Relaxed structures: I4/mmm ZrH2(101) on Im-3m W(100)

12 cells of ZrH2(101) on 12 of W(100), with [11-1] along [03-1]; the film is strained by +0.6% and −0.1% in the plane and −0.1% along its normal. The learned potential PET-MAD placed the film on the substrate, for up to three pairs of terminations. DFT then relaxed up to 6 Å on each side of the interface, with the rest of the substrate held and the rest of the film rigid, and the same atoms of each slab alone.

The interface (96 H, 96 W and 48 Zr atoms), relaxed in r2SCAN+rVV10:
240
Lattice="3.1589 9.4765 0 -12.6354 0 0 0 0 35.84" pbc="T T F"
W -11.05 1.579 6.773
W -7.891 1.579 6.773
W -4.732 1.579 6.773
W -1.573 1.579 6.773
W -11.05 4.738 6.773
W -7.891 4.738 6.773
W -4.732 4.738 6.773
W -1.573 4.738 6.773
W -7.891 7.897 6.773
W -4.732 7.897 6.773
W -1.573 7.897 6.773
W 1.586 7.897 6.773
W -12.633 0.001 8.168
W -9.474 0.001 8.168
W -6.315 0.001 8.168
W -3.156 0.001 8.168
W -9.474 3.159 8.168
W -6.315 3.159 8.168
W -3.156 3.159 8.168
W 0.002 3.159 8.168
W -9.474 6.318 8.168
W -6.315 6.318 8.168
W -3.156 6.318 8.168
W 0.002 6.318 8.168
W -11.056 1.579 9.819
W -7.897 1.579 9.819
W -4.738 1.579 9.819
W -1.579 1.579 9.819
W -7.897 4.738 9.819
W -4.738 4.738 9.819
W -1.579 4.738 9.819
W 1.58 4.738 9.819
W -7.897 7.897 9.819
W -4.738 7.897 9.819
W -1.579 7.897 9.819
W 1.58 7.897 9.819
W -9.477 0 11.362
W -6.318 0 11.362
W -3.159 0 11.362
W 0 0 11.362
W -9.476 3.159 11.362
W -6.318 3.159 11.362
W -3.159 3.159 11.362
W 0 3.159 11.362
W -9.476 6.318 11.362
W -6.318 6.318 11.362
W -3.159 6.318 11.362
W 0 6.318 11.362
W -11.049 1.577 12.964
W -7.887 1.575 12.963
W -4.725 1.58 12.966
W -1.566 1.583 12.965
W -7.911 4.736 12.963
W -4.745 4.739 12.96
W -1.582 4.746 12.959
W 1.571 4.744 12.965
W -7.901 7.892 12.961
W -4.735 7.895 12.955
W -1.574 7.901 12.964
W 1.581 7.901 12.969
W -6.295 0.002 14.507
W -3.138 0.01 14.524
W -9.479 3.155 14.517
W -6.319 3.158 14.506
W -3.148 3.169 14.509
W 0.006 3.168 14.509
W -9.489 6.317 14.525
W -6.33 6.311 14.496
W -3.16 6.326 14.511
W -0.001 6.336 14.53
W -9.468 9.471 14.525
W -6.305 9.466 14.503
W -11.004 1.548 16.116
W -7.834 1.562 16.122
W -4.672 1.588 16.138
W -1.523 1.586 16.136
W -7.96 4.709 16.131
W -4.781 4.718 16.111
W -1.612 4.776 16.124
W 1.541 4.771 16.127
W -7.916 7.874 16.131
W -4.729 7.875 16.1
W -1.558 7.919 16.146
W 1.583 7.923 16.171
W -6.362 6.262 17.541
W -6.292 3.111 17.63
W -3.097 3.2 17.626
W 0.014 3.207 17.602
W -3.228 6.313 17.617
W -6.24 9.423 17.576
W -3.104 9.47 17.605
W -12.55 0.053 17.694
W -3.099 0.078 17.665
W -9.496 3.074 17.663
W -9.565 6.307 17.657
W -0.078 6.341 17.703
H -11.096 2.989 18.693
H -6.857 5.897 19.22
H -3.876 5.973 19.294
H -6.421 8.907 19.301
H -9.073 2.624 19.437
H -5.807 2.768 19.379
H -2.53 2.964 19.352
H -3.334 9.124 19.368
H -12.402 0.128 19.531
Zr -8.274 4.566 19.524
H -0.445 6.145 19.505
H -9.637 6.355 19.485
H -0.048 9.39 19.465
Zr 1.644 8.075 19.587
Zr -7.845 7.586 19.665
Zr -1.609 8.05 19.709
Zr -10.513 1.19 19.769
Zr -7.34 1.462 19.816
Zr -5.335 4.73 19.832
Zr 1.126 4.7 19.765
Zr -2.202 4.922 19.826
Zr -4.765 7.787 19.77
Zr -4.1 1.752 19.872
Zr -0.871 1.933 19.859
H -8.638 0.15 20.66
H -5.455 0.515 20.674
H -11.518 2.707 20.679
H -7.362 3.259 20.731
H -3.857 3.705 20.699
H -0.602 4.056 20.662
H -6.156 6.575 20.666
H -2.997 6.936 20.672
H 0.079 7.745 20.75
H -2.383 1.105 20.787
H -9.811 4.826 20.77
H -9.384 8.104 20.771
H -10.655 0.457 21.829
H 0.76 5.721 21.826
H -8.383 6.751 21.839
H -5.988 4.423 21.924
H 1.687 8.917 21.922
H -7.2 1.252 21.965
H -3.853 1.878 22.022
H -0.483 2.529 22.017
H -2.621 5.042 21.966
H -4.969 7.611 21.951
H -1.656 8.208 21.953
H -9.537 3.492 22.173
Zr -8.729 0 22.621
Zr -11.139 2.281 22.648
Zr -9.948 5.379 22.625
Zr -6.529 6.305 22.586
Zr -3.121 6.945 22.649
Zr -9.007 8.584 22.591
Zr -5.332 0.608 22.669
Zr -1.952 1.283 22.713
Zr -7.607 3.14 22.669
Zr -4.166 3.803 22.69
Zr -0.758 4.469 22.679
Zr 0.246 7.607 22.669
H -3.454 0.069 23.374
H 0.017 0.972 23.398
H -9.161 1.862 23.389
H -5.709 2.581 23.375
H -2.294 3.275 23.393
H 1.161 4.171 23.4
H -8.031 5.038 23.363
H -4.65 5.741 23.377
H -1.253 6.409 23.378
H 2.186 7.282 23.366
H -7.058 8.181 23.352
H -3.678 8.869 23.366
H -8.73 0.018 24.77
H -5.308 0.808 24.77
H -1.885 1.598 24.77
H -11.099 2.388 24.77
H -7.677 3.177 24.77
H -4.255 3.967 24.77
H -0.832 4.757 24.77
H -10.046 5.546 24.77
H -6.624 6.336 24.77
H -3.202 7.126 24.77
H 0.22 7.915 24.77
H -8.993 8.705 24.77
Zr -3.398 0.347 25.446
Zr 0.024 1.137 25.446
Zr -9.189 1.926 25.446
Zr -5.767 2.716 25.446
Zr -2.345 3.506 25.446
Zr 1.077 4.296 25.446
Zr -8.136 5.085 25.446
Zr -4.714 5.875 25.446
Zr -1.292 6.665 25.446
Zr 2.13 7.454 25.446
Zr -7.083 8.244 25.446
Zr -3.661 9.034 25.446
H -10.701 0.683 26.2
H -7.279 1.473 26.2
H -3.857 2.263 26.2
H -0.435 3.053 26.2
H -9.648 3.842 26.2
H -6.226 4.632 26.2
H -2.804 5.422 26.2
H 0.618 6.212 26.2
H -8.595 7.001 26.2
H -5.173 7.791 26.2
H -1.751 8.581 26.2
H 1.671 9.37 26.2
H -3.447 0.573 27.574
H -0.025 1.363 27.574
H -9.239 2.152 27.574
H -5.817 2.942 27.574
H -2.395 3.732 27.574
H 1.028 4.522 27.574
H -8.186 5.311 27.574
H -4.764 6.101 27.574
H -1.342 6.891 27.574
H 2.08 7.681 27.574
H -7.133 8.47 27.574
H -3.711 9.26 27.574
Zr -1.538 0.126 28.229
Zr -10.752 0.916 28.229
Zr -7.329 1.705 28.229
Zr -3.907 2.495 28.229
Zr -0.485 3.285 28.229
Zr -9.698 4.075 28.229
Zr -6.276 4.864 28.229
Zr -2.854 5.654 28.229
Zr 0.568 6.444 28.229
Zr -8.646 7.233 28.229
Zr -5.223 8.023 28.229
Zr -1.801 8.813 28.229
H -8.83 0.419 29.081
H -5.408 1.209 29.081
H -1.986 1.999 29.081
H -11.199 2.789 29.081
H -7.777 3.578 29.081
H -4.355 4.368 29.081
H -0.933 5.158 29.081
H -10.146 5.947 29.081
H -6.724 6.737 29.081
H -3.302 7.527 29.081
H 0.12 8.316 29.081
H -9.093 9.106 29.081

The strained slab of I4/mmm ZrH2(101) alone (96 H and 48 Zr atoms), relaxed in r2SCAN+rVV10:
144
Lattice="3.1589 9.4765 0 -12.6354 0 0 0 0 23.04" pbc="T T F"
H -12.328 0.362 6.567
H -8.906 1.152 6.567
H -5.484 1.941 6.567
H -2.062 2.731 6.567
H -11.275 3.521 6.567
H -7.853 4.311 6.567
H -4.431 5.1 6.567
H -1.009 5.89 6.567
H -10.222 6.68 6.567
H -6.8 7.47 6.567
H -3.378 8.259 6.567
H 0.044 9.049 6.567
Zr -6.985 0.647 7.424
Zr -3.562 1.436 7.424
Zr -0.14 2.226 7.424
Zr -9.354 3.016 7.424
Zr -5.932 3.805 7.425
Zr -2.509 4.595 7.424
Zr 0.913 5.385 7.424
Zr -8.301 6.175 7.424
Zr -4.879 6.965 7.424
Zr -1.457 7.754 7.424
Zr 1.966 8.544 7.424
Zr -7.248 9.334 7.424
H -5.08 0.206 8.039
H -1.658 0.996 8.039
H -10.872 1.786 8.039
H -7.45 2.575 8.039
H -4.027 3.365 8.039
H -0.605 4.155 8.039
H -9.819 4.945 8.039
H -6.396 5.734 8.039
H -2.974 6.524 8.039
H 0.448 7.314 8.039
H -8.766 8.103 8.039
H -5.344 8.893 8.039
H -10.502 0.142 9.425
H -7.08 0.932 9.425
H -3.657 1.722 9.425
H -0.235 2.511 9.425
H -9.449 3.301 9.425
H -6.027 4.091 9.425
H -2.604 4.881 9.425
H 0.818 5.67 9.425
H -8.396 6.46 9.425
H -4.974 7.25 9.425
H -1.552 8.04 9.425
H 1.871 8.829 9.425
Zr -5.181 0.503 10.15
Zr -1.758 1.293 10.15
Zr -10.972 2.083 10.15
Zr -7.55 2.872 10.15
Zr -4.128 3.662 10.15
Zr -0.705 4.452 10.15
Zr -9.919 5.241 10.15
Zr -6.497 6.031 10.15
Zr -3.075 6.821 10.15
Zr 0.347 7.611 10.15
Zr -8.866 8.4 10.15
Zr -5.444 9.19 10.15
H -3.274 0.054 10.833
H 0.149 0.844 10.833
H -9.065 1.634 10.833
H -5.643 2.424 10.833
H -2.221 3.213 10.833
H 1.202 4.003 10.833
H -8.012 4.793 10.833
H -4.59 5.582 10.833
H -1.168 6.372 10.833
H 2.254 7.162 10.833
H -6.959 7.952 10.833
H -3.537 8.741 10.833
H -5.272 0.782 12.204
H -1.85 1.572 12.204
H -11.063 2.362 12.204
H -7.641 3.152 12.204
H -4.219 3.941 12.204
H -0.797 4.731 12.204
H -10.01 5.521 12.204
H -6.588 6.31 12.204
H -3.166 7.1 12.204
H 0.256 7.89 12.204
H -8.957 8.68 12.204
H -5.535 9.469 12.204
Zr -3.362 0.321 12.88
Zr 0.06 1.111 12.88
Zr -9.153 1.901 12.88
Zr -5.731 2.69 12.88
Zr -2.309 3.48 12.88
Zr 1.113 4.27 12.88
Zr -8.101 5.06 12.88
Zr -4.678 5.849 12.88
Zr -1.256 6.639 12.88
Zr 2.166 7.429 12.88
Zr -7.048 8.218 12.88
Zr -3.625 9.008 12.88
H -10.665 0.658 13.634
H -7.243 1.448 13.634
H -3.821 2.237 13.634
H -0.399 3.027 13.634
H -9.612 3.817 13.634
H -6.19 4.606 13.634
H -2.768 5.396 13.634
H 0.654 6.186 13.634
H -8.559 6.976 13.634
H -5.137 7.765 13.634
H -1.715 8.555 13.634
H 1.707 9.345 13.634
H -3.412 0.547 15.008
H 0.01 1.337 15.008
H -9.203 2.127 15.008
H -5.781 2.917 15.008
H -2.359 3.706 15.008
H 1.063 4.496 15.008
H -8.15 5.286 15.008
H -4.728 6.075 15.008
H -1.306 6.865 15.008
H 2.116 7.655 15.008
H -7.097 8.444 15.008
H -3.675 9.234 15.008
Zr -1.502 0.1 15.663
Zr -10.716 0.89 15.663
Zr -7.294 1.68 15.663
Zr -3.872 2.469 15.663
Zr -0.449 3.259 15.663
Zr -9.663 4.049 15.663
Zr -6.241 4.839 15.663
Zr -2.819 5.628 15.663
Zr 0.603 6.418 15.663
Zr -8.61 7.208 15.663
Zr -5.188 7.997 15.663
Zr -1.766 8.787 15.663
H -8.794 0.394 16.515
H -5.372 1.183 16.515
H -1.95 1.973 16.515
H -11.164 2.763 16.515
H -7.742 3.553 16.515
H -4.319 4.342 16.515
H -0.897 5.132 16.515
H -10.111 5.922 16.515
H -6.689 6.711 16.515
H -3.266 7.501 16.515
H 0.156 8.291 16.515
H -9.058 9.081 16.515
